Relaxed structures from a DFT study of these cases:
- a single W adatom on bare AlN(10-10)
- a 2-atom W cluster on bare AlN(10-10)
- a 3-atom W cluster on bare AlN(10-10)
- a 4-atom W cluster on bare AlN(10-10)
- a 5-atom W cluster on bare AlN(10-10)
- a 6-atom W cluster on bare AlN(10-10)

They can include metastable forms and reference structures, such as a clean host or a free molecule. Learned potentials proposed many of the starting structures, and made any amorphous part.

A slab (Al48N48W4), relaxed in PBEsol with the first 48 atoms held:
100
Lattice="10.556 0 0 -4.6852 8.7729 0 0 0 27.4" pbc="T T F"
N 8.3 0.931 2
N 0.482 2.393 2
N 3.22 3.856 2
N 5.958 5.318 2
N -1.861 6.78 2
N 0.877 8.242 2
Al 1.306 0.851 2.201
Al 4.044 2.313 2.201
Al 6.782 3.775 2.201
Al -1.037 5.237 2.201
Al 1.701 6.699 2.201
Al 4.439 8.161 2.201
Al 6.656 0.716 2.763
N 3.024 0.928 2.84
Al -1.162 2.178 2.763
N 5.762 2.39 2.84
Al 1.576 3.64 2.763
N -2.057 3.853 2.84
Al 4.313 5.102 2.763
N 0.681 5.315 2.84
Al -3.505 6.564 2.763
N 3.419 6.777 2.84
Al -0.767 8.026 2.763
N -4.399 8.239 2.84
N 6.92 0.221 4.64
N -0.898 1.683 4.64
N 1.84 3.146 4.64
N 4.577 4.608 4.64
N -3.241 6.07 4.64
N -0.503 7.532 4.64
Al -0.01 0.019 4.68
Al 2.728 1.482 4.68
Al 5.466 2.944 4.68
Al -2.352 4.406 4.68
Al 0.386 5.868 4.68
Al 3.124 7.33 4.68
Al 5.277 0.003 5.512
N 1.644 0.218 5.535
Al 8.015 1.465 5.512
N 4.381 1.681 5.535
Al 0.197 2.927 5.512
N 7.119 3.143 5.535
Al 2.935 4.389 5.512
N -0.699 4.605 5.535
Al 5.672 5.852 5.512
N 2.039 6.067 5.535
Al -2.146 7.314 5.512
N 4.776 7.529 5.535
Al 1.36 0.737 7.332
N 8.287 0.957 7.349
Al 4.108 2.205 7.332
N 0.466 2.412 7.322
Al 6.848 3.665 7.348
N 3.213 3.879 7.322
N 5.944 5.343 7.349
N -1.876 6.796 7.318
Al 4.493 8.044 7.348
N 0.872 8.264 7.318
Al -0.978 5.123 7.353
Al 1.764 6.587 7.353
Al 6.632 0.723 8.229
N 3.018 0.94 8.194
Al -1.174 2.228 8.218
N 5.75 2.408 8.221
Al 1.55 3.688 8.181
Al 4.278 5.141 8.218
N 0.665 5.345 8.219
Al -3.497 6.588 8.229
Al -0.775 8.041 8.185
N -4.408 8.258 8.221
N 8.478 3.888 8.252
N 3.401 6.814 8.252
Al 2.736 1.468 9.974
Al 5.533 2.966 10.026
N 1.858 3.111 9.954
N -0.487 7.502 9.965
Al 5.805 8.75 10.026
N 6.907 0.178 10.086
N -0.887 1.672 10.056
Al -2.31 4.364 10.143
N 4.58 4.592 10.056
Al 0.417 5.809 10.095
N -3.198 6.057 10.086
Al 3.135 7.273 10.143
Al 7.947 1.565 10.693
Al 5.627 5.964 10.693
N 1.617 0.173 10.796
N 4.433 1.677 10.796
Al 0.209 2.99 10.863
N 7.116 3.121 10.921
Al 2.876 4.414 10.863
N -0.664 4.572 10.906
N 2.047 6.02 10.906
Al -2.081 7.334 10.901
N 4.796 7.519 10.921
Al 0.539 8.733 10.901
W 1.731 0.511 12.773
W 4.09 1.771 12.773
W 1.999 2.847 13.039
W -0.884 8.245 13.257

A slab (Al48N48W4), relaxed in rev-vdW-DF2 with the first 48 atoms held:
100
Lattice="10.556 0 0 -4.6852 8.7729 0 0 0 27.4" pbc="T T F"
N 8.3 0.931 2
N 0.482 2.393 2
N 3.22 3.856 2
N 5.958 5.318 2
N -1.861 6.78 2
N 0.877 8.242 2
Al 1.306 0.851 2.201
Al 4.044 2.313 2.201
Al 6.782 3.775 2.201
Al -1.037 5.237 2.201
Al 1.701 6.699 2.201
Al 4.439 8.161 2.201
Al 6.656 0.716 2.763
N 3.024 0.928 2.84
Al -1.162 2.178 2.763
N 5.762 2.39 2.84
Al 1.576 3.64 2.763
N -2.057 3.853 2.84
Al 4.313 5.102 2.763
N 0.681 5.315 2.84
Al -3.505 6.564 2.763
N 3.419 6.777 2.84
Al -0.767 8.026 2.763
N -4.399 8.239 2.84
N 6.92 0.221 4.64
N -0.898 1.683 4.64
N 1.84 3.146 4.64
N 4.577 4.608 4.64
N -3.241 6.07 4.64
N -0.503 7.532 4.64
Al -0.01 0.019 4.68
Al 2.728 1.482 4.68
Al 5.466 2.944 4.68
Al -2.352 4.406 4.68
Al 0.386 5.868 4.68
Al 3.124 7.33 4.68
Al 5.277 0.003 5.512
N 1.644 0.218 5.535
Al 8.015 1.465 5.512
N 4.381 1.681 5.535
Al 0.197 2.927 5.512
N 7.119 3.143 5.535
Al 2.935 4.389 5.512
N -0.699 4.605 5.535
Al 5.672 5.852 5.512
N 2.039 6.067 5.535
Al -2.146 7.314 5.512
N 4.776 7.529 5.535
Al 1.36 0.736 7.338
Al 4.109 2.205 7.338
N 0.465 2.412 7.328
N 3.214 3.88 7.328
N -1.877 6.795 7.325
N 0.874 8.264 7.325
N 8.288 0.957 7.354
Al 6.848 3.664 7.355
Al -0.979 5.121 7.359
N 5.943 5.343 7.354
Al 1.766 6.587 7.359
Al 4.494 8.044 7.355
Al 6.634 0.723 8.24
N 3.018 0.939 8.205
Al -1.174 2.227 8.231
N 5.749 2.408 8.237
Al 1.551 3.686 8.194
Al 4.279 5.139 8.231
N 0.665 5.344 8.229
Al -3.499 6.587 8.24
Al -0.774 8.04 8.196
N -4.407 8.259 8.237
N 8.477 3.887 8.264
N 3.403 6.814 8.264
Al 2.737 1.466 9.988
Al 5.527 2.961 10.048
N 1.86 3.108 9.97
N -0.488 7.504 9.982
Al 5.813 8.751 10.048
N 6.907 0.181 10.103
N -0.884 1.672 10.076
N 4.579 4.59 10.076
Al 0.416 5.811 10.11
N -3.2 6.058 10.103
Al -2.312 4.366 10.162
Al 3.134 7.275 10.162
Al 7.952 1.56 10.73
Al 5.629 5.956 10.731
N 1.625 0.176 10.827
N 4.427 1.673 10.827
Al 0.212 2.989 10.893
N 7.116 3.117 10.938
Al 2.875 4.411 10.893
N -0.664 4.571 10.921
N 2.047 6.019 10.921
Al -2.081 7.332 10.926
N 4.799 7.518 10.938
Al 0.541 8.732 10.926
W 1.723 0.505 12.824
W 4.099 1.774 12.824
W 1.995 2.855 13.103
W -0.876 8.23 13.3

A slab (Al48N48W4), relaxed in PBEsol with the first 48 atoms held:
100
Lattice="10.556 0 0 -4.6852 8.7729 0 0 0 27.4" pbc="T T F"
N 8.3 0.931 2
N 0.482 2.393 2
N 3.22 3.856 2
N 5.958 5.318 2
N -1.861 6.78 2
N 0.877 8.242 2
Al 1.306 0.851 2.201
Al 4.044 2.313 2.201
Al 6.782 3.775 2.201
Al -1.037 5.237 2.201
Al 1.701 6.699 2.201
Al 4.439 8.161 2.201
Al 6.656 0.716 2.763
N 3.024 0.928 2.84
Al -1.162 2.178 2.763
N 5.762 2.39 2.84
Al 1.576 3.64 2.763
N -2.057 3.853 2.84
Al 4.313 5.102 2.763
N 0.681 5.315 2.84
Al -3.505 6.564 2.763
N 3.419 6.777 2.84
Al -0.767 8.026 2.763
N -4.399 8.239 2.84
N 6.92 0.221 4.64
N -0.898 1.683 4.64
N 1.84 3.146 4.64
N 4.577 4.608 4.64
N -3.241 6.07 4.64
N -0.503 7.532 4.64
Al -0.01 0.019 4.68
Al 2.728 1.482 4.68
Al 5.466 2.944 4.68
Al -2.352 4.406 4.68
Al 0.386 5.868 4.68
Al 3.124 7.33 4.68
Al 5.277 0.003 5.512
N 1.644 0.218 5.535
Al 8.015 1.465 5.512
N 4.381 1.681 5.535
Al 0.197 2.927 5.512
N 7.119 3.143 5.535
Al 2.935 4.389 5.512
N -0.699 4.605 5.535
Al 5.672 5.852 5.512
N 2.039 6.067 5.535
Al -2.146 7.314 5.512
N 4.776 7.529 5.535
Al 1.37 0.745 7.349
N 8.304 0.958 7.33
Al 4.096 2.201 7.349
N 0.476 2.413 7.309
N 3.207 3.871 7.31
Al -0.98 5.118 7.348
N 5.933 5.329 7.33
Al 1.768 6.586 7.348
N -1.879 6.799 7.327
N 0.871 8.268 7.327
Al 6.839 3.654 7.356
Al 4.507 8.046 7.356
Al 6.659 0.74 8.191
Al -1.154 2.226 8.213
Al 1.546 3.696 8.188
N 8.479 3.879 8.235
Al 4.269 5.123 8.213
N 0.656 5.361 8.209
Al 7.029 6.576 8.191
N 3.408 6.808 8.235
Al -0.774 8.04 8.183
N 3.018 0.939 8.27
N 5.735 2.396 8.253
N -4.389 8.264 8.253
N 1.831 3.162 9.937
N 6.959 0.194 10.032
N -0.863 1.672 10.025
N 4.567 4.572 10.025
N 7.316 6.022 10.032
N -0.485 7.498 10.017
Al 2.708 1.519 10.071
Al 5.514 2.947 10.086
Al -2.304 4.342 10.119
Al 0.435 5.776 10.093
Al 3.149 7.255 10.119
Al 5.832 8.754 10.086
Al 5.285 0.01 10.706
Al 7.992 1.576 10.687
Al 5.593 5.932 10.687
Al -2.156 7.311 10.706
N 7.128 3.11 10.909
N -0.689 4.598 10.908
N 2.038 6.055 10.908
N 4.798 7.504 10.909
N 1.676 0.135 11.002
N 4.432 1.607 11.001
Al 0.207 2.994 10.967
Al 2.874 4.418 10.967
W 1.447 1.285 12.671
W 3.604 2.437 12.672
W 1.607 3.581 13.58
W 2.402 2.091 14.987

A slab (Al48N48W4), relaxed in rev-vdW-DF2 with the first 48 atoms held:
100
Lattice="10.556 0 0 -4.6852 8.7729 0 0 0 27.4" pbc="T T F"
N 8.3 0.931 2
N 0.482 2.393 2
N 3.22 3.856 2
N 5.958 5.318 2
N -1.861 6.78 2
N 0.877 8.242 2
Al 1.306 0.851 2.201
Al 4.044 2.313 2.201
Al 6.782 3.775 2.201
Al -1.037 5.237 2.201
Al 1.701 6.699 2.201
Al 4.439 8.161 2.201
Al 6.656 0.716 2.763
N 3.024 0.928 2.84
Al -1.162 2.178 2.763
N 5.762 2.39 2.84
Al 1.576 3.64 2.763
N -2.057 3.853 2.84
Al 4.313 5.102 2.763
N 0.681 5.315 2.84
Al -3.505 6.564 2.763
N 3.419 6.777 2.84
Al -0.767 8.026 2.763
N -4.399 8.239 2.84
N 6.92 0.221 4.64
N -0.898 1.683 4.64
N 1.84 3.146 4.64
N 4.577 4.608 4.64
N -3.241 6.07 4.64
N -0.503 7.532 4.64
Al -0.01 0.019 4.68
Al 2.728 1.482 4.68
Al 5.466 2.944 4.68
Al -2.352 4.406 4.68
Al 0.386 5.868 4.68
Al 3.124 7.33 4.68
Al 5.277 0.003 5.512
N 1.644 0.218 5.535
Al 8.015 1.465 5.512
N 4.381 1.681 5.535
Al 0.197 2.927 5.512
N 7.119 3.143 5.535
Al 2.935 4.389 5.512
N -0.699 4.605 5.535
Al 5.672 5.852 5.512
N 2.039 6.067 5.535
Al -2.146 7.314 5.512
N 4.776 7.529 5.535
N 8.303 0.959 7.336
N 0.475 2.414 7.317
N 3.206 3.873 7.317
N 5.933 5.331 7.336
N -1.878 6.799 7.333
N 0.871 8.267 7.333
Al 1.369 0.745 7.354
Al 4.097 2.202 7.354
Al 6.839 3.655 7.362
Al -0.979 5.117 7.355
Al 1.769 6.584 7.355
Al 4.507 8.046 7.362
Al 6.657 0.739 8.203
Al -1.156 2.225 8.226
Al 1.547 3.693 8.206
N 8.478 3.879 8.248
Al 4.271 5.123 8.226
N 0.657 5.36 8.223
Al 7.031 6.576 8.203
N 3.408 6.809 8.248
Al -0.774 8.039 8.196
N 3.019 0.938 8.276
N 5.735 2.397 8.264
N -4.39 8.264 8.264
N -0.865 1.671 10.043
N 1.834 3.156 9.962
N 4.57 4.574 10.043
N -0.487 7.502 10.037
N 6.955 0.195 10.051
Al 2.712 1.513 10.079
Al 5.512 2.945 10.101
Al -2.305 4.345 10.139
Al 0.432 5.781 10.112
N 7.317 6.026 10.051
Al 3.148 7.258 10.139
Al 5.835 8.755 10.101
Al 5.285 0.008 10.746
Al 7.994 1.57 10.724
Al 5.597 5.928 10.724
Al -2.155 7.31 10.746
N 7.128 3.109 10.925
N -0.687 4.596 10.925
N 2.04 6.052 10.925
N 4.8 7.503 10.925
N 1.676 0.144 11.019
N 4.425 1.612 11.019
Al 0.205 2.99 10.993
Al 2.878 4.417 10.993
W 1.444 1.283 12.72
W 3.607 2.438 12.721
W 1.603 3.588 13.658
W 2.407 2.083 15.059

A slab (Al48N48W5), relaxed in r2SCAN+rVV10 with the first 48 atoms held:
101
Lattice="10.556 0 0 -4.6852 8.7729 0 0 0 27.4" pbc="T T F"
N 8.3 0.931 2
N 0.482 2.393 2
N 3.22 3.856 2
N 5.958 5.318 2
N -1.861 6.78 2
N 0.877 8.242 2
Al 1.306 0.851 2.201
Al 4.044 2.313 2.201
Al 6.782 3.775 2.201
Al -1.037 5.237 2.201
Al 1.701 6.699 2.201
Al 4.439 8.161 2.201
Al 6.656 0.716 2.763
N 3.024 0.928 2.84
Al -1.162 2.178 2.763
N 5.762 2.39 2.84
Al 1.576 3.64 2.763
N -2.057 3.853 2.84
Al 4.313 5.102 2.763
N 0.681 5.315 2.84
Al -3.505 6.564 2.763
N 3.419 6.777 2.84
Al -0.767 8.026 2.763
N -4.399 8.239 2.84
N 6.92 0.221 4.64
N -0.898 1.683 4.64
N 1.84 3.146 4.64
N 4.577 4.608 4.64
N -3.241 6.07 4.64
N -0.503 7.532 4.64
Al -0.01 0.019 4.68
Al 2.728 1.482 4.68
Al 5.466 2.944 4.68
Al -2.352 4.406 4.68
Al 0.386 5.868 4.68
Al 3.124 7.33 4.68
Al 5.277 0.003 5.512
N 1.644 0.218 5.535
Al 8.015 1.465 5.512
N 4.381 1.681 5.535
Al 0.197 2.927 5.512
N 7.119 3.143 5.535
Al 2.935 4.389 5.512
N -0.699 4.605 5.535
Al 5.672 5.852 5.512
N 2.039 6.067 5.535
Al -2.146 7.314 5.512
N 4.776 7.529 5.535
Al 1.367 0.74 7.348
N 8.287 0.949 7.323
Al 4.094 2.196 7.339
N 0.474 2.414 7.323
Al 6.831 3.664 7.317
N 3.21 3.881 7.344
Al -0.971 5.134 7.317
N 5.946 5.34 7.32
Al 1.77 6.592 7.339
N -1.873 6.801 7.32
Al 4.497 8.049 7.348
N 0.861 8.264 7.344
Al 6.658 0.741 8.213
N 3.006 0.96 8.233
Al -1.166 2.186 8.201
N 5.751 2.409 8.198
Al 1.554 3.652 8.213
N -2.061 3.86 8.16
Al 4.306 5.155 8.21
N 0.671 5.333 8.198
Al -3.536 6.621 8.189
N 3.402 6.809 8.233
Al -0.807 8.061 8.21
N -4.42 8.277 8.211
Al -2.359 4.419 9.899
N -0.882 1.653 10.006
Al 5.408 2.897 9.995
N 4.602 4.597 10.048
Al 0.457 5.89 9.995
N -3.236 6.059 9.963
N -0.508 7.505 10.047
N 6.954 0.202 10.065
Al 2.742 1.423 10.12
N 1.837 3.107 10.066
Al 3.165 7.286 10.12
Al -4.662 8.732 10.09
Al 5.228 0.1 10.685
N 7.126 3.097 10.719
Al 2.882 4.484 10.687
N -0.664 4.573 10.72
N 1.654 0.178 10.878
Al 8.068 1.451 10.895
N 4.41 1.659 10.87
Al 0.18 2.875 10.896
Al 5.68 5.925 10.894
N 2.041 6.032 10.869
Al -2.211 7.348 10.892
N 4.804 7.498 10.879
W 7.23 3.595 12.615
W -1.139 4.761 12.615
W 7.429 5.851 13.619
W 9.128 2.67 13.834
W 8.227 4.355 15.188

A slab (Al48N48W5), relaxed in r2SCAN+rVV10 with the first 48 atoms held:
101
Lattice="10.556 0 0 -4.6852 8.7729 0 0 0 27.4" pbc="T T F"
N 8.3 0.931 2
N 0.482 2.393 2
N 3.22 3.856 2
N 5.958 5.318 2
N -1.861 6.78 2
N 0.877 8.242 2
Al 1.306 0.851 2.201
Al 4.044 2.313 2.201
Al 6.782 3.775 2.201
Al -1.037 5.237 2.201
Al 1.701 6.699 2.201
Al 4.439 8.161 2.201
Al 6.656 0.716 2.763
N 3.024 0.928 2.84
Al -1.162 2.178 2.763
N 5.762 2.39 2.84
Al 1.576 3.64 2.763
N -2.057 3.853 2.84
Al 4.313 5.102 2.763
N 0.681 5.315 2.84
Al -3.505 6.564 2.763
N 3.419 6.777 2.84
Al -0.767 8.026 2.763
N -4.399 8.239 2.84
N 6.92 0.221 4.64
N -0.898 1.683 4.64
N 1.84 3.146 4.64
N 4.577 4.608 4.64
N -3.241 6.07 4.64
N -0.503 7.532 4.64
Al -0.01 0.019 4.68
Al 2.728 1.482 4.68
Al 5.466 2.944 4.68
Al -2.352 4.406 4.68
Al 0.386 5.868 4.68
Al 3.124 7.33 4.68
Al 5.277 0.003 5.512
N 1.644 0.218 5.535
Al 8.015 1.465 5.512
N 4.381 1.681 5.535
Al 0.197 2.927 5.512
N 7.119 3.143 5.535
Al 2.935 4.389 5.512
N -0.699 4.605 5.535
Al 5.672 5.852 5.512
N 2.039 6.067 5.535
Al -2.146 7.314 5.512
N 4.776 7.529 5.535
N 8.302 0.95 7.288
Al 4.095 2.2 7.337
N 0.473 2.41 7.323
Al 6.848 3.677 7.339
N 3.212 3.879 7.328
N 5.959 5.35 7.336
Al 1.76 6.59 7.346
N -1.874 6.792 7.322
Al 4.503 8.044 7.349
N 0.852 8.251 7.284
Al 1.369 0.727 7.362
Al -0.981 5.117 7.362
Al 6.618 0.769 8.1
N 3.016 0.966 8.235
Al 9.365 2.21 8.178
N 5.737 2.445 8.195
Al 1.566 3.658 8.188
Al 4.314 5.125 8.183
N 0.684 5.33 8.237
Al -3.49 6.585 8.239
Al -0.79 8.061 8.191
N 8.465 3.876 8.263
N 3.419 6.778 8.253
N 6.14 8.238 8.255
N 6.914 0.204 9.794
N -0.864 1.653 9.966
Al 5.496 2.892 10.044
N 1.88 3.12 10.037
N -0.517 7.501 9.958
Al 0.061 0.013 10.098
Al 2.793 1.426 10.126
N 4.6 4.611 10.051
Al 0.322 5.825 10.069
N -3.219 6.048 10.108
Al 3.115 7.367 10.056
Al 8.193 4.325 10.183
Al 8.004 1.415 10.728
Al 0.15 2.997 10.675
Al 2.899 4.463 10.715
Al 5.634 5.971 10.738
Al 5.289 0.003 10.778
N 1.672 0.213 10.885
N 4.461 1.661 10.911
N -0.684 4.538 10.87
Al -2.121 7.418 10.919
N 7.08 3.023 10.985
N 2.017 6.029 10.965
N 4.781 7.549 11.033
W 1.752 7.301 12.583
W 3.721 8.535 12.717
W 6.347 1.55 12.752
W 0.078 8.643 13.741
W 6.887 0.4 14.688

A slab (Al48N48W5), relaxed in r2SCAN+rVV10 with the first 48 atoms held:
101
Lattice="10.556 0 0 -4.6852 8.7729 0 0 0 27.4" pbc="T T F"
N 8.3 0.931 2
N 0.482 2.393 2
N 3.22 3.856 2
N 5.958 5.318 2
N -1.861 6.78 2
N 0.877 8.242 2
Al 1.306 0.851 2.201
Al 4.044 2.313 2.201
Al 6.782 3.775 2.201
Al -1.037 5.237 2.201
Al 1.701 6.699 2.201
Al 4.439 8.161 2.201
Al 6.656 0.716 2.763
N 3.024 0.928 2.84
Al -1.162 2.178 2.763
N 5.762 2.39 2.84
Al 1.576 3.64 2.763
N -2.057 3.853 2.84
Al 4.313 5.102 2.763
N 0.681 5.315 2.84
Al -3.505 6.564 2.763
N 3.419 6.777 2.84
Al -0.767 8.026 2.763
N -4.399 8.239 2.84
N 6.92 0.221 4.64
N -0.898 1.683 4.64
N 1.84 3.146 4.64
N 4.577 4.608 4.64
N -3.241 6.07 4.64
N -0.503 7.532 4.64
Al -0.01 0.019 4.68
Al 2.728 1.482 4.68
Al 5.466 2.944 4.68
Al -2.352 4.406 4.68
Al 0.386 5.868 4.68
Al 3.124 7.33 4.68
Al 5.277 0.003 5.512
N 1.644 0.218 5.535
Al 8.015 1.465 5.512
N 4.381 1.681 5.535
Al 0.197 2.927 5.512
N 7.119 3.143 5.535
Al 2.935 4.389 5.512
N -0.699 4.605 5.535
Al 5.672 5.852 5.512
N 2.039 6.067 5.535
Al -2.146 7.314 5.512
N 4.776 7.529 5.535
Al 1.373 0.742 7.339
N 8.292 0.953 7.323
Al 4.101 2.204 7.346
N 0.471 2.417 7.341
Al 6.84 3.667 7.346
N 3.209 3.876 7.32
Al -0.984 5.121 7.339
N 5.946 5.339 7.32
Al 1.755 6.585 7.322
N -1.874 6.803 7.341
Al 4.504 8.054 7.322
N 0.864 8.26 7.323
Al 6.628 0.768 8.177
N 3.007 0.959 8.228
Al 9.363 2.218 8.199
N 5.744 2.423 8.209
Al 1.582 3.67 8.215
N -2.073 3.884 8.229
Al 4.307 5.114 8.211
N 0.67 5.337 8.204
Al 7.023 6.576 8.215
N 3.412 6.79 8.176
Al -0.784 8.074 8.2
N -4.413 8.261 8.204
Al 3.128 7.322 9.933
Al 0.056 0.033 10.007
N 6.93 0.201 9.972
N 9.658 1.662 10.05
N 1.871 3.129 10.049
N 4.59 4.585 10
Al 0.338 5.821 10.007
Al 2.757 1.445 10.109
Al 5.485 2.906 10.078
Al 8.218 4.362 10.11
N 7.311 6.035 10.05
N -0.486 7.52 10.052
Al 0.158 3.037 10.686
Al -2.216 7.408 10.688
Al 5.262 0.102 10.797
Al 7.941 1.533 10.793
N 2.031 6.036 10.753
N 4.806 7.519 10.756
N 1.645 0.191 10.87
N 4.403 1.659 10.867
N 7.125 3.112 10.866
Al 2.995 4.348 10.95
N -0.677 4.588 10.871
Al 5.674 5.777 10.952
W 2.234 6.37 12.677
W 4.411 7.53 12.68
W 4.209 5.287 13.548
W 2.536 8.424 14.083
W 3.461 6.692 15.274

A slab (Al48N48W5, net moment 2 μB), relaxed in r2SCAN+rVV10 with the first 48 atoms held:
101
Lattice="10.556 0 0 -4.6852 8.7729 0 0 0 27.4" pbc="T T F"
N 8.3 0.931 2
N 0.482 2.393 2
N 3.22 3.856 2
N 5.958 5.318 2
N -1.861 6.78 2
N 0.877 8.242 2
Al 1.306 0.851 2.201
Al 4.044 2.313 2.201
Al 6.782 3.775 2.201
Al -1.037 5.237 2.201
Al 1.701 6.699 2.201
Al 4.439 8.161 2.201
Al 6.656 0.716 2.763
N 3.024 0.928 2.84
Al -1.162 2.178 2.763
N 5.762 2.39 2.84
Al 1.576 3.64 2.763
N -2.057 3.853 2.84
Al 4.313 5.102 2.763
N 0.681 5.315 2.84
Al -3.505 6.564 2.763
N 3.419 6.777 2.84
Al -0.767 8.026 2.763
N -4.399 8.239 2.84
N 6.92 0.221 4.64
N -0.898 1.683 4.64
N 1.84 3.146 4.64
N 4.577 4.608 4.64
N -3.241 6.07 4.64
N -0.503 7.532 4.64
Al -0.01 0.019 4.68
Al 2.728 1.482 4.68
Al 5.466 2.944 4.68
Al -2.352 4.406 4.68
Al 0.386 5.868 4.68
Al 3.124 7.33 4.68
Al 5.277 0.003 5.512
N 1.644 0.218 5.535
Al 8.015 1.465 5.512
N 4.381 1.681 5.535
Al 0.197 2.927 5.512
N 7.119 3.143 5.535
Al 2.935 4.389 5.512
N -0.699 4.605 5.535
Al 5.672 5.852 5.512
N 2.039 6.067 5.535
Al -2.146 7.314 5.512
N 4.776 7.529 5.535
N 8.3 0.954 7.3
Al 4.087 2.203 7.32
N 0.469 2.418 7.348
Al 6.848 3.678 7.32
N 3.205 3.877 7.321
Al -0.969 5.128 7.35
N 5.947 5.341 7.322
Al 1.759 6.59 7.336
N -1.875 6.804 7.346
Al 4.498 8.053 7.337
N 0.858 8.255 7.3
Al 1.359 0.733 7.351
Al 6.639 0.748 8.146
N 5.746 2.419 8.149
N 3.013 0.952 8.225
Al 9.363 2.188 8.222
Al 1.576 3.68 8.223
N -2.07 3.874 8.224
Al 4.296 5.131 8.207
N 0.681 5.35 8.249
Al 7.017 6.587 8.222
N 3.413 6.789 8.204
Al -0.76 8.058 8.22
N 6.126 8.26 8.252
N 6.95 0.171 9.858
Al 5.459 2.954 9.915
Al 2.696 1.443 10.047
Al -2.298 4.413 10.044
N 4.568 4.613 9.996
Al 3.148 7.289 9.998
N 9.64 1.637 10.066
N 1.857 3.146 10.053
Al 0.392 5.822 10.095
N 7.309 6.056 10.05
N -0.456 7.517 10.06
Al -4.661 8.761 10.102
N 4.426 1.639 10.748
Al 0.136 3.009 10.694
N 7.123 3.099 10.746
Al -2.179 7.411 10.693
N 1.665 0.191 10.886
Al 7.942 1.371 10.917
N -0.686 4.571 10.886
Al 0.715 8.768 10.91
Al 3.003 4.335 11.044
Al 5.683 5.752 11.033
N 2.068 6.056 10.958
N 4.777 7.485 10.963
W 4.584 2.193 12.63
W 6.573 3.291 12.636
W 2.101 6.847 12.849
W 4.109 7.862 12.853
W 6.738 0.581 13.172

A slab (Al48N48W5, net moment 2 μB), relaxed in r2SCAN+rVV10 with the first 48 atoms held:
101
Lattice="10.556 0 0 -4.6852 8.7729 0 0 0 27.4" pbc="T T F"
N 8.3 0.931 2
N 0.482 2.393 2
N 3.22 3.856 2
N 5.958 5.318 2
N -1.861 6.78 2
N 0.877 8.242 2
Al 1.306 0.851 2.201
Al 4.044 2.313 2.201
Al 6.782 3.775 2.201
Al -1.037 5.237 2.201
Al 1.701 6.699 2.201
Al 4.439 8.161 2.201
Al 6.656 0.716 2.763
N 3.024 0.928 2.84
Al -1.162 2.178 2.763
N 5.762 2.39 2.84
Al 1.576 3.64 2.763
N -2.057 3.853 2.84
Al 4.313 5.102 2.763
N 0.681 5.315 2.84
Al -3.505 6.564 2.763
N 3.419 6.777 2.84
Al -0.767 8.026 2.763
N -4.399 8.239 2.84
N 6.92 0.221 4.64
N -0.898 1.683 4.64
N 1.84 3.146 4.64
N 4.577 4.608 4.64
N -3.241 6.07 4.64
N -0.503 7.532 4.64
Al -0.01 0.019 4.68
Al 2.728 1.482 4.68
Al 5.466 2.944 4.68
Al -2.352 4.406 4.68
Al 0.386 5.868 4.68
Al 3.124 7.33 4.68
Al 5.277 0.003 5.512
N 1.644 0.218 5.535
Al 8.015 1.465 5.512
N 4.381 1.681 5.535
Al 0.197 2.927 5.512
N 7.119 3.143 5.535
Al 2.935 4.389 5.512
N -0.699 4.605 5.535
Al 5.672 5.852 5.512
N 2.039 6.067 5.535
Al -2.146 7.314 5.512
N 4.776 7.529 5.535
Al 1.363 0.741 7.336
N 8.287 0.955 7.347
Al 4.103 2.204 7.336
N 0.463 2.406 7.301
Al 6.835 3.658 7.35
N 3.22 3.878 7.301
Al -0.993 5.128 7.32
N 5.945 5.343 7.346
Al 1.768 6.602 7.32
N -1.874 6.802 7.322
N 0.867 8.265 7.321
Al 4.506 8.052 7.351
Al 1.558 3.672 8.147
Al 6.622 0.737 8.222
N 3.017 0.94 8.204
Al -1.155 2.209 8.222
N 5.733 2.41 8.248
N -2.068 3.876 8.224
Al 4.284 5.114 8.22
N 0.666 5.344 8.15
Al -3.504 6.605 8.222
N 3.405 6.799 8.225
Al -0.782 8.056 8.209
N -4.4 8.275 8.25
N 1.865 3.094 9.861
Al 0.381 5.877 9.918
Al 2.749 1.44 9.996
Al 8.17 4.365 10.045
Al 3.174 7.334 10.046
N -0.502 7.541 9.999
N 6.91 0.205 10.052
N -0.851 1.67 10.064
Al 5.503 2.912 10.094
N 4.566 4.56 10.059
N -3.224 6.067 10.052
Al 5.866 8.746 10.098
Al 7.98 1.559 10.694
N -0.666 4.575 10.747
Al 5.611 5.934 10.694
N 2.051 6.005 10.747
Al 0.311 2.931 10.914
N 7.14 3.113 10.886
Al 2.879 4.283 10.909
N 4.787 7.495 10.885
N 1.677 0.197 10.954
N 4.375 1.649 10.954
Al -2.071 7.254 11.033
Al 0.6 8.688 11.043
W -0.507 5.12 12.643
W 1.516 6.158 12.635
W 1.749 0.936 12.85
W 3.705 2.04 12.85
W 1.641 3.487 13.166
